Relaxed point defects in Ge2TiO6 (P321)

Each is one defect in a periodic cell, named by the atoms that it adds and removes. Nearby atoms may have rearranged, and its site needn't be the most stable one. Unless it was free, the lattice is the bulk crystal's, which may come from another functional.

One interstitial F atom (FGe18O54Ti9, charge -1), loosely relaxed in r2SCAN:
82
Lattice="8.2402 0 -4.3941 -4.1201 7.1362 -4.3941 4.1201 7.1362 4.3941" pbc="T T T"
Ge 4.077 7.145 -8.737
Ge 5.358 4.972 -6.582
Ge 5.392 9.328 -6.618
Ge 1.597 7.148 -6.531
O 4.096 3.969 -5.608
O 6.798 4.089 -5.554
O 1.349 8.742 -5.591
O 6.877 8.74 -5.614
O 5.422 11 -5.603
O 0.181 6.313 -5.452
O 2.798 6.31 -5.41
O 5.489 6.421 -5.429
O 4.082 8.765 -5.407
Ti 6.723 2.574 -4.409
Ti 2.628 4.547 -4.385
Ti -1.146 7.13 -4.394
Ge 4.107 7.182 -4.395
Ti 7.099 7.166 -4.421
Ti 2.74 9.898 -4.408
Ti 6.711 11.681 -4.368
O 5.291 3.221 -3.416
O 4.053 5.593 -3.38
O -2.741 7.882 -3.351
O 5.522 7.854 -3.355
O 2.776 8.003 -3.39
O 6.883 0.846 -3.34
O 8.306 3.161 -3.296
O 6.851 5.577 -3.269
O 8.363 7.956 -3.27
O 8.142 12.685 -3.34
O 2.661 3.04 -3.236
O 1.385 5.543 -3.177
O -1.383 5.556 -3.181
O 0.127 7.946 -3.243
O 6.801 10.182 -3.216
O 1.337 10.476 -3.232
O 5.48 12.678 -3.141
O 4.149 10.168 -3.003
Ge 8.213 4.742 -2.277
Ge 5.347 4.956 -2.272
Ge 1.238 2.15 -2.199
Ge 4.115 2.353 -2.227
Ge -0.006 4.761 -2.187
Ge 1.633 7.149 -2.22
Ge 9.841 7.114 -2.204
Ge 0.029 9.524 -2.23
Ge 8.239 9.505 -2.195
Ge 4.107 11.866 -2.156
Ge 5.405 9.233 -2.105
Ge 1.207 12.125 -2.108
O 6.676 3.853 -1.605
O 4.093 3.962 -1.25
O 2.733 1.554 -1.216
O 1.295 3.848 -1.165
O 0.135 6.341 -1.168
O 8.367 6.342 -1.244
O 1.385 8.726 -1.215
O 6.897 8.678 -1.168
O 9.621 8.708 -1.221
O -0.021 11.083 -1.179
O 5.428 10.984 -1.096
O 2.683 11.2 -1.106
O -0.075 1.55 -1.032
O 2.797 6.294 -1.031
O 5.54 6.306 -0.979
O 10.99 6.289 -0.991
O 4.068 8.655 -0.969
O 1.32 13.526 -0.908
Ti 2.632 4.544 -0.033
Ge 4.126 7.1 0.03
Ti 2.626 9.694 0.024
F 7.593 4.568 0.123
Ti 7.121 6.998 0.056
O 2.773 7.943 1.032
O 5.5 7.877 1.013
O 2.73 3.053 1.125
O 4.045 5.551 1.057
O 1.376 5.543 1.161
O 8.372 7.898 1.152
O 4.098 10.3 1.215
O 1.295 10.411 1.161
O 6.791 5.846 1.587

One interstitial F atom (FGe18O54Ti9, charge +1), loosely relaxed in r2SCAN:
82
Lattice="8.2402 0 -4.3941 -4.1201 7.1362 -4.3941 4.1201 7.1362 4.3941" pbc="T T T"
Ge 5.332 4.994 -6.596
Ge 1.584 7.153 -6.57
Ge 5.312 9.312 -6.58
O 0.045 6.344 -5.657
O 4.116 3.952 -5.623
O 1.338 8.721 -5.557
O 6.837 8.751 -5.612
O 6.738 4.099 -5.496
O 5.378 11.018 -5.533
O 2.729 6.293 -5.38
O 5.467 6.415 -5.409
O 4.011 8.72 -5.409
Ti 2.701 4.448 -4.469
Ge 8.221 0.026 -4.367
Ti 6.688 2.566 -4.356
Ti -1.144 7.059 -4.399
Ti 7.059 7.135 -4.391
Ge 4.066 7.154 -4.377
Ti 2.586 9.757 -4.374
Ti 6.678 11.741 -4.374
O 0.925 6.589 -3.507
O 4.011 5.57 -3.371
O -2.743 7.891 -3.36
O 5.491 7.889 -3.382
F -0.117 8.4 -3.405
O 6.871 0.854 -3.348
O 1.238 5.229 -3.32
O 8.341 7.939 -3.265
O 2.828 8.086 -3.295
O 6.804 10.207 -3.27
O 8.149 12.738 -3.345
O 2.652 3.054 -3.218
O 8.187 3.184 -3.182
O 5.371 3.293 -3.219
O -1.396 5.555 -3.154
O 6.831 5.574 -3.192
O 4.107 10.331 -3.222
O 1.255 10.475 -3.196
O 5.479 12.717 -3.199
Ge 8.226 9.507 -2.259
Ge 1.236 2.156 -2.151
Ge 4.089 2.385 -2.167
Ge 8.205 4.775 -2.189
Ge 5.334 4.987 -2.185
Ge 9.844 7.151 -2.198
Ge 5.35 9.319 -2.214
Ge 4.1 11.891 -2.229
Ge 1.261 12.16 -2.208
Ge -0.076 4.723 -2.062
Ge -0.086 9.712 -2.094
Ge 1.718 7.31 -2.008
O 2.721 1.589 -1.184
O 4.087 3.983 -1.181
O 6.775 4.103 -1.153
O 0.141 6.364 -1.165
O 8.351 6.354 -1.161
O 9.588 8.737 -1.221
O 1.275 8.827 -1.184
O 6.851 8.75 -1.218
O 5.407 10.984 -1.201
O 2.687 11.252 -1.155
O 1.272 3.861 -1.121
O -0.01 11.237 -1.143
O -0.09 1.579 -1.001
O 2.807 6.31 -1.039
O 11.011 6.339 -1.013
O 5.489 6.429 -1.028
O 4.034 8.734 -1.015
O 1.409 13.559 -0.987
Ti 2.611 4.57 0.031
Ge 4.13 7.168 0.023
Ti 7.1 7.172 -0.011
Ti 2.679 9.797 0.054
O 4.042 5.602 1.038
O 5.502 7.891 1.04
O 2.742 7.982 0.986
O 8.354 7.973 1.15
O 1.286 10.442 1.144
O 2.606 3.172 1.223
O 1.345 5.575 1.198
O 6.847 5.567 1.163
O 4.059 10.271 1.277

One interstitial F atom (FGe18O54Ti9, charge +3), loosely relaxed in r2SCAN:
82
Lattice="8.2402 0 -4.3941 -4.1201 7.1362 -4.3941 4.1201 7.1362 4.3941" pbc="T T T"
Ge 5.4 5.016 -6.584
Ge 1.619 7.087 -6.642
Ge 5.428 9.357 -6.608
O 4.156 4.007 -5.58
O 6.849 4.156 -5.545
O 0.142 6.367 -5.535
O 6.867 8.73 -5.549
O 5.45 11.007 -5.533
O 2.809 6.35 -5.422
O 5.542 6.438 -5.4
O 1.421 8.672 -5.358
O 4.105 8.739 -5.406
Ti -1.216 7.164 -4.484
O 0.307 8.67 -4.492
Ti 6.775 2.662 -4.42
Ti 2.646 4.635 -4.434
Ge 4.171 7.13 -4.354
Ti 2.957 9.79 -4.382
Ge 8.204 0.07 -4.325
Ti 7.133 7.126 -4.326
Ti 6.763 11.723 -4.342
O -2.71 7.931 -3.37
O 8.195 12.746 -3.351
O 6.902 0.903 -3.28
O 2.598 3.113 -3.33
O 4.095 5.572 -3.343
O 5.555 7.902 -3.346
O 2.851 8.002 -3.339
O 8.288 3.21 -3.189
O 5.44 3.27 -3.176
O -1.354 5.631 -3.206
O 1.434 5.617 -3.18
O 6.892 5.553 -3.17
O 0.225 7.938 -3.163
O 8.403 7.97 -3.222
O 6.845 10.223 -3.208
F 1.374 10.391 -3.226
O 5.478 12.674 -3.194
O 4.195 10.326 -3.142
Ge 3.978 2.481 -2.378
Ge 1.169 2.209 -2.231
Ge 8.292 4.792 -2.189
Ge 0.033 4.857 -2.199
Ge 5.394 4.961 -2.166
Ge 9.892 7.176 -2.176
Ge 8.286 9.554 -2.182
Ge 1.787 7.129 -2.114
Ge 5.438 9.305 -2.124
Ge 4.122 11.91 -2.13
Ge 1.275 12.23 -2.128
Ge -0.007 9.561 -1.981
O 2.645 1.641 -1.321
O 1.31 3.921 -1.15
O 4.13 3.93 -1.202
O 0.188 6.443 -1.194
O 6.926 8.733 -1.166
O 1.438 8.762 -1.205
O 9.646 8.763 -1.174
O 0.068 11.17 -1.171
O 2.671 11.257 -1.161
O 6.852 4.08 -1.127
O 8.397 6.354 -1.137
O 5.427 11.02 -1.135
O -0.09 1.623 -0.992
O 2.875 6.275 -0.967
O 11.039 6.343 -0.977
O 5.563 6.395 -0.997
O 4.097 8.717 -1
O 1.377 13.63 -0.991
Ti 2.638 4.535 0.019
Ge 4.167 7.144 0.04
Ti 7.12 7.135 -0.012
Ti 2.668 9.751 0.042
O 4.122 5.544 1.043
O 5.522 7.889 1.033
O 2.819 8.002 1.038
O 2.808 3.033 1.206
O 6.88 5.547 1.227
O 1.422 5.581 1.215
O 8.411 7.975 1.217
O 4.101 10.385 1.203
O 1.332 10.455 1.164

One interstitial F atom (FGe18O54Ti9, atomic moments summing to 0.9 μB), loosely relaxed in r2SCAN:
82
Lattice="8.2402 0 -4.3941 -4.1201 7.1362 -4.3941 4.1201 7.1362 4.3941" pbc="T T T"
Ge 4.09 7.134 -8.743
Ge 5.362 4.967 -6.586
Ge 1.6 7.139 -6.55
Ge 5.381 9.322 -6.61
O 4.108 3.964 -5.593
O 1.354 8.727 -5.578
O 6.86 8.74 -5.594
O 5.378 11.005 -5.584
O 6.81 4.08 -5.549
O 0.184 6.327 -5.445
O 2.795 6.306 -5.415
O 5.502 6.409 -5.424
O 4.071 8.747 -5.412
Ti 6.75 2.561 -4.432
Ti 2.633 4.55 -4.38
Ti -1.141 7.143 -4.371
Ge 4.115 7.169 -4.411
Ti 7.102 7.169 -4.417
Ti 2.667 9.779 -4.369
Ti 6.697 11.69 -4.367
O 5.34 3.248 -3.356
O 4.045 5.597 -3.385
O 5.51 7.864 -3.361
O 2.781 8 -3.382
O 6.891 0.843 -3.342
O 8.323 3.164 -3.313
O -2.738 7.876 -3.35
O 8.368 7.951 -3.255
O 8.145 12.685 -3.343
O 2.683 3.045 -3.234
O 1.39 5.55 -3.174
O -1.377 5.555 -3.177
O 6.86 5.574 -3.245
O 0.128 7.944 -3.22
O 6.796 10.188 -3.216
O 1.314 10.434 -3.203
O 5.452 12.674 -3.156
O 4.142 10.255 -3.071
Ge 8.263 4.755 -2.32
Ge 5.341 4.983 -2.278
Ge 1.252 2.155 -2.197
Ge 4.119 2.358 -2.215
Ge 0.003 4.76 -2.186
Ge 1.627 7.144 -2.196
Ge 9.851 7.125 -2.198
Ge 0.011 9.517 -2.194
Ge 8.236 9.511 -2.198
Ge 5.384 9.264 -2.146
Ge 4.12 11.88 -2.09
Ge 1.22 12.113 -2.105
O 6.718 3.776 -1.646
O 2.742 1.567 -1.206
O 1.314 3.854 -1.166
O 4.134 3.965 -1.234
O 0.133 6.335 -1.153
O 8.368 6.326 -1.227
O 1.38 8.717 -1.19
O 6.884 8.686 -1.18
O 9.616 8.711 -1.21
O -0.029 11.09 -1.169
O 5.429 10.976 -1.096
O 2.679 11.195 -1.093
O -0.068 1.549 -1.031
O 2.808 6.294 -1.03
O 5.542 6.326 -1.002
O 10.995 6.292 -0.992
O 4.069 8.67 -0.991
O 1.343 13.531 -0.933
Ti 2.657 4.537 -0.027
F 7.216 4.574 -0.019
Ge 4.135 7.108 0.02
Ti 7.12 7.078 0.016
Ti 2.628 9.688 0.038
O 4.075 5.547 1.045
O 2.79 7.947 1.037
O 5.515 7.875 1.011
O 2.721 3.056 1.147
O 1.406 5.561 1.154
O 8.378 7.915 1.153
O 4.112 10.299 1.218
O 1.296 10.411 1.169
O 6.846 5.79 1.551

One interstitial F atom (FGe18O54Ti9, charge +2, atomic moments summing to 0.9 μB), loosely relaxed in r2SCAN:
82
Lattice="8.2402 0 -4.3941 -4.1201 7.1362 -4.3941 4.1201 7.1362 4.3941" pbc="T T T"
Ge 5.355 5.015 -6.63
Ge 1.577 7.15 -6.562
Ge 5.291 9.314 -6.576
O 4.155 3.951 -5.652
O 0.046 6.355 -5.575
O 6.813 8.748 -5.605
O 6.739 4.121 -5.498
O 1.335 8.718 -5.535
O 5.366 11.016 -5.54
O 2.758 6.274 -5.421
O 5.472 6.42 -5.424
O 3.993 8.718 -5.395
Ti 2.754 4.383 -4.521
Ti -1.285 7.1 -4.478
Ge 8.164 0.038 -4.37
Ti 6.679 2.578 -4.362
Ge 4.06 7.136 -4.392
Ti 7.026 7.155 -4.381
Ti 2.584 9.783 -4.399
Ti 6.673 11.734 -4.383
O 1.244 6.544 -3.531
O 4.003 5.556 -3.388
O -2.788 7.893 -3.366
O 5.476 7.881 -3.38
O 8.153 12.737 -3.368
O 6.847 0.867 -3.346
O 1.325 5.217 -3.314
O 8.338 7.935 -3.276
O 2.807 8.055 -3.259
F -0.119 8.233 -3.326
O 6.794 10.205 -3.269
O 2.665 3.044 -3.219
O 8.178 3.188 -3.183
O 5.368 3.297 -3.216
O -1.351 5.591 -3.164
O 6.825 5.58 -3.198
O 4.086 10.317 -3.204
O 1.231 10.441 -3.209
O 5.462 12.714 -3.187
Ge 8.234 9.506 -2.282
Ge 1.229 2.184 -2.158
Ge 4.098 2.386 -2.163
Ge 8.205 4.785 -2.2
Ge 5.326 4.998 -2.188
Ge 9.838 7.155 -2.205
Ge 5.35 9.319 -2.21
Ge 4.093 11.901 -2.21
Ge 1.247 12.123 -2.221
Ge -0.105 9.677 -2.113
Ge -0.078 4.75 -2.04
Ge 1.718 7.327 -1.883
O 2.709 1.607 -1.175
O 4.088 3.985 -1.181
O 6.77 4.111 -1.154
O 0.168 6.401 -1.199
O 8.343 6.359 -1.167
O 9.584 8.742 -1.23
O 6.857 8.768 -1.216
O 5.399 10.991 -1.19
O -0.034 11.216 -1.161
O 2.669 11.262 -1.155
O 1.273 3.879 -1.12
O 1.268 8.864 -1.149
O -0.101 1.594 -1.012
O 2.838 6.298 -1.012
O 10.985 6.335 -1.014
O 5.499 6.433 -1.019
O 4.035 8.732 -1.012
O 1.352 13.562 -1.018
Ti 2.625 4.557 0.043
Ge 4.147 7.172 0.044
Ti 7.105 7.174 -0.011
Ti 2.69 9.813 0.057
O 4.042 5.598 1.044
O 5.508 7.907 1.049
O 2.746 7.996 0.989
O 1.297 10.456 1.132
O 2.606 3.122 1.2
O 1.347 5.575 1.189
O 6.844 5.569 1.183
O 8.349 7.964 1.177
O 4.083 10.328 1.266
